Relaxed crystal structures

Cs2ZnSnSe4 (P42/mcm), relaxed in r2SCAN+rVV10:
{"group": "P4_2/mcm", "cell": {"a": 5.713, "c": 15.052}, "sites": [["Cs", "4i", 0.2501, 0.2501, 0], ["Zn", "2b", 0, 0, 0.25], ["Sn", "2d", 0.5, 0.5, 0.25], ["Se", "8o", 0.2459, 0.2459, 0.3502]]}

Ca3Sn2As2Se2 (P-3m1), relaxed in r2SCAN+rVV10:
{"group": "P-3m1", "cell": {"a": 4.164, "c": 15.503}, "sites": [["Ca", "1a", 0, 0, 0], ["Se", "2d", "1/3", "2/3", 0.1103], ["Ca", "2d", "1/3", "2/3", 0.7799], ["As", "2c", 0, 0, 0.3376], ["Sn", "2d", "1/3", "2/3", 0.427]]}

Ca2HgSn3As2Se2 (P-3m1), relaxed in r2SCAN+rVV10:
{"group": "P-3m1", "cell": {"a": 4.129, "c": 18.551}, "sites": [["Sn", "1a", 0, 0, 0], ["Se", "2d", "1/3", "2/3", 0.0986], ["Ca", "2d", "1/3", "2/3", 0.8089], ["As", "2c", 0, 0, 0.2898], ["Sn", "2d", "1/3", "2/3", 0.3678], ["Hg", "1b", 0, 0, 0.5]]}

Ca3HgSn2As2Se2 (P-3m1), relaxed in r2SCAN+rVV10:
{"group": "P-3m1", "cell": {"a": 4.12, "c": 18.387}, "sites": [["Ca", "1a", 0, 0, 0], ["Se", "2d", "1/3", "2/3", 0.0937], ["Ca", "2d", "1/3", "2/3", 0.8129], ["As", "2c", 0, 0, 0.2869], ["Sn", "2d", "1/3", "2/3", 0.3656], ["Hg", "1b", 0, 0, 0.5]]}

Ca3Sn2As2Se2 (R-3m), relaxed in r2SCAN+rVV10:
{"group": "R-3m", "cell": {"a": 4.129, "c": 96.53}, "sites": [["Ca", "3a", 0, 0, 0], ["Se", "6c", 0, 0, 0.3511], ["Ca", "6c", 0, 0, 0.7022], ["As", "6c", 0, 0, 0.0545], ["Sn", "6c", 0, 0, 0.4026], ["Sn", "6c", 0, 0, 0.7638], ["As", "6c", 0, 0, 0.4454], ["Ca", "6c", 0, 0, 0.1311], ["Se", "6c", 0, 0, 0.8155], ["Ca", "3b", 0, 0, 0.5]]}

Ca3PbSnAs2Se2 (R-3m), relaxed in r2SCAN+rVV10:
{"group": "R-3m", "cell": {"a": 4.154, "c": 97.415}, "sites": [["Ca", "3a", 0, 0, 0], ["Se", "6c", 0, 0, 0.3509], ["Ca", "6c", 0, 0, 0.7018], ["As", "6c", 0, 0, 0.0538], ["Sn", "6c", 0, 0, 0.4017], ["Pb", "6c", 0, 0, 0.7643], ["As", "6c", 0, 0, 0.4464], ["Ca", "6c", 0, 0, 0.1315], ["Se", "6c", 0, 0, 0.8158], ["Ca", "3b", 0, 0, 0.5]]}

Ca3Pb2As2Se2 (P-3m1), relaxed in r2SCAN+rVV10:
{"group": "P-3m1", "cell": {"a": 4.197, "c": 16.083}, "sites": [["Ca", "1a", 0, 0, 0], ["Se", "2d", "1/3", "2/3", 0.1056], ["Ca", "2d", "1/3", "2/3", 0.789], ["As", "2c", 0, 0, 0.3215], ["Pb", "2d", "1/3", "2/3", 0.4134]]}

Tl2BaCa6Sn2As2Se7 (P-3m1), relaxed in r2SCAN+rVV10:
{"group": "P-3m1", "cell": {"a": 4.2, "c": 36.7}, "sites": [["Ba", "1a", 0, 0, 0], ["As", "2d", "1/3", "2/3", 0.059], ["Sn", "2d", "1/3", "2/3", 0.9032], ["Tl", "2d", "1/3", "2/3", 0.1741], ["Se", "2c", 0, 0, 0.2227], ["Ca", "2d", "1/3", "2/3", 0.7315], ["Se", "2d", "1/3", "2/3", 0.3149], ["Ca", "2c", 0, 0, 0.3611], ["Se", "2d", "1/3", "2/3", 0.5926], ["Ca", "2d", "1/3", "2/3", 0.4537], ["Se", "1b", 0, 0, 0.5]]}

Ca2HgPb2SnAs2Se2 (R-3m), relaxed in r2SCAN+rVV10:
{"group": "R-3m", "cell": {"a": 4.224, "c": 54.505}, "sites": [["Sn", "3a", 0, 0, 0], ["Se", "6c", 0, 0, 0.6995], ["Ca", "6c", 0, 0, 0.3971], ["As", "6c", 0, 0, 0.0962], ["Pb", "6c", 0, 0, 0.7899], ["Hg", "3b", 0, 0, 0.5]]}

Ca3PbSnAs2Se2 (P-3m1), relaxed in r2SCAN+rVV10:
{"group": "P-3m1", "cell": {"a": 4.182, "c": 31.643}, "sites": [["Ca", "1a", 0, 0, 0], ["Se", "2d", "1/3", "2/3", 0.0539], ["Ca", "2d", "1/3", "2/3", 0.8925], ["As", "2c", 0, 0, 0.1648], ["Sn", "2d", "1/3", "2/3", 0.2087], ["Pb", "2d", "1/3", "2/3", 0.7106], ["As", "2c", 0, 0, 0.3362], ["Ca", "2d", "1/3", "2/3", 0.3925], ["Se", "2d", "1/3", "2/3", 0.5538], ["Ca", "1b", 0, 0, 0.5]]}

Ca12HgPb3Sn4As6Se10 (P-3m1), relaxed in r2SCAN+rVV10:
{"group": "P-3m1", "cell": {"a": 4.182, "c": 63.076}, "sites": [["Pb", "1a", 0, 0, 0], ["Se", "2d", "1/3", "2/3", 0.0299], ["Ca", "2d", "1/3", "2/3", 0.9434], ["Se", "2c", 0, 0, 0.0836], ["Ca", "2d", "1/3", "2/3", 0.1105], ["As", "2d", "1/3", "2/3", 0.8607], ["Sn", "2c", 0, 0, 0.1612], ["Sn", "2d", "1/3", "2/3", 0.1969], ["As", "2d", "1/3", "2/3", 0.7812], ["Ca", "2c", 0, 0, 0.2477], ["Se", "2d", "1/3", "2/3", 0.2745], ["Ca", "2d", "1/3", "2/3", 0.6984], ["Se", "2c", 0, 0, 0.3285], ["Ca", "2d", "1/3", "2/3", 0.3557], ["Se", "2d", "1/3", "2/3", 0.6175], ["Ca", "2c", 0, 0, 0.4096], ["As", "2d", "1/3", "2/3", 0.4378], ["Pb", "2d", "1/3", "2/3", 0.5386], ["Hg", "1b", 0, 0, 0.5]]}

Ca20PbHgSn6As6Se18 (P-31m), relaxed in PBEsol:
{"group": "P-31m", "cell": {"a": 7.165, "c": 30.65}, "sites": [["Pb", "1a", 0, 0, 0], ["Ca", "2c", "1/3", "2/3", 0], ["Se", "6k", 0.3412, 0, 0.0573], ["Ca", "6k", 0.6692, 0, 0.1126], ["Se", "2e", 0, 0, 0.1681], ["Se", "4h", "1/3", "2/3", 0.1679], ["Ca", "6k", 0.3341, 0, 0.2234], ["Se", "6k", 0.6659, 0, 0.2788], ["Ca", "2e", 0, 0, 0.3333], ["Ca", "4h", "1/3", "2/3", 0.3343], ["As", "6k", 0.3283, 0, 0.393], ["Sn", "6k", 0.6628, 0, 0.4397], ["Hg", "1b", 0, 0, 0.5]]}

Ca19Pb3HgSn6As8Se16 (R-3m), relaxed in r2SCAN+rVV10:
{"group": "R-3m", "cell": {"a": 8.317, "c": 71.246}, "sites": [["Pb", "3a", 0, 0, 0], ["Ca", "9e", 0.5, 0, 0], ["Se", "6c", 0, 0, 0.3573], ["Se", "18h", 0.4963, 0.5037, 0.3582], ["Ca", "6c", 0, 0, 0.7161], ["Ca", "18h", 0.5008, 0.4992, 0.715], ["Se", "6c", 0, 0, 0.0722], ["Se", "18h", 0.4985, 0.5015, 0.0728], ["Ca", "6c", 0, 0, 0.4305], ["Ca", "18h", 0.5021, 0.4979, 0.4297], ["As", "6c", 0, 0, 0.7866], ["As", "18h", 0.5001, 0.4999, 0.7894], ["Pb", "6c", 0, 0, 0.1452], ["Sn", "18h", 0.5045, 0.4955, 0.1414], ["Hg", "3b", 0, 0, 0.5]]}

Ca20PbHgSn6As6Se18 (P-31m), relaxed in r2SCAN+rVV10:
{"group": "P-31m", "cell": {"a": 7.204, "c": 30.909}, "sites": [["Pb", "1a", 0, 0, 0], ["Ca", "2c", "1/3", "2/3", 0], ["Se", "6k", 0.341, 0, 0.0572], ["Ca", "6k", 0.669, 0, 0.1124], ["Se", "2e", 0, 0, 0.1678], ["Se", "4h", "1/3", "2/3", 0.1677], ["Ca", "6k", 0.334, 0, 0.2231], ["Se", "6k", 0.6659, 0, 0.2785], ["Ca", "2e", 0, 0, 0.333], ["Ca", "4h", "1/3", "2/3", 0.3339], ["As", "6k", 0.3284, 0, 0.3926], ["Sn", "6k", 0.6633, 0, 0.4388], ["Hg", "1b", 0, 0, 0.5]]}

Ca20PbHgSn6As6Se18 (P31m), relaxed in r2SCAN+rVV10:
{"group": "P31m", "cell": {"a": 7.201, "c": 30.909}, "sites": [["Ca", "1a", 0, 0, 0], ["Ca", "2b", "1/3", "2/3", 0], ["Se", "3c", 0.3331, 0, 0.0554], ["Ca", "3c", 0.6659, 0, 0.1107], ["Se", "1a", 0, 0, 0.1661], ["Se", "2b", "1/3", "2/3", 0.1661], ["Ca", "3c", 0.3308, 0, 0.2215], ["Se", "3c", 0.6589, 0, 0.2767], ["Pb", "1a", 0, 0, 0.334], ["Ca", "2b", "1/3", "2/3", 0.3335], ["As", "3c", 0.3332, 0, 0.3938], ["Sn", "3c", 0.6655, 0, 0.4399], ["Hg", "1a", 0, 0, 0.501], ["Sn", "3c", 0.3354, 0, 0.5628], ["As", "3c", 0.6711, 0, 0.609], ["Ca", "1a", 0, 0, 0.6685], ["Ca", "2b", "1/3", "2/3", 0.6677], ["Se", "3c", 0.3342, 0, 0.7231], ["Ca", "3c", 0.6667, 0, 0.7785], ["Se", "1a", 0, 0, 0.8339], ["Se", "2b", "1/3", "2/3", 0.8339], ["Ca", "3c", 0.3334, 0, 0.8893], ["Se", "3c", 0.6667, 0, 0.9446]]}

Ca20PbHgSn6As6Se18 (P-3m1), relaxed in r2SCAN+rVV10:
{"group": "P-3m1", "cell": {"a": 4.17, "c": 90.131}, "sites": [["Pb", "1a", 0, 0, 0], ["As", "2d", "1/3", "2/3", 0.0207], ["Sn", "2d", "1/3", "2/3", 0.9641], ["Sn", "2c", 0, 0, 0.0604], ["As", "2d", "1/3", "2/3", 0.0758], ["Ca", "2d", "1/3", "2/3", 0.9039], ["Se", "2c", 0, 0, 0.1149], ["Ca", "2d", "1/3", "2/3", 0.1339], ["Se", "2d", "1/3", "2/3", 0.8472], ["Ca", "2c", 0, 0, 0.1718], ["Se", "2d", "1/3", "2/3", 0.1907], ["Ca", "2d", "1/3", "2/3", 0.7903], ["Se", "2c", 0, 0, 0.2286], ["Ca", "2d", "1/3", "2/3", 0.2476], ["Se", "2d", "1/3", "2/3", 0.7335], ["Ca", "2c", 0, 0, 0.2855], ["Se", "2d", "1/3", "2/3", 0.3044], ["Ca", "2d", "1/3", "2/3", 0.6767], ["Se", "2c", 0, 0, 0.3423], ["Ca", "2d", "1/3", "2/3", 0.3612], ["Se", "2d", "1/3", "2/3", 0.6198], ["Ca", "2c", 0, 0, 0.3991], ["Se", "2d", "1/3", "2/3", 0.4181], ["Ca", "2d", "1/3", "2/3", 0.563], ["As", "2c", 0, 0, 0.4571], ["Sn", "2d", "1/3", "2/3", 0.4731], ["Hg", "1b", 0, 0, 0.5]]}
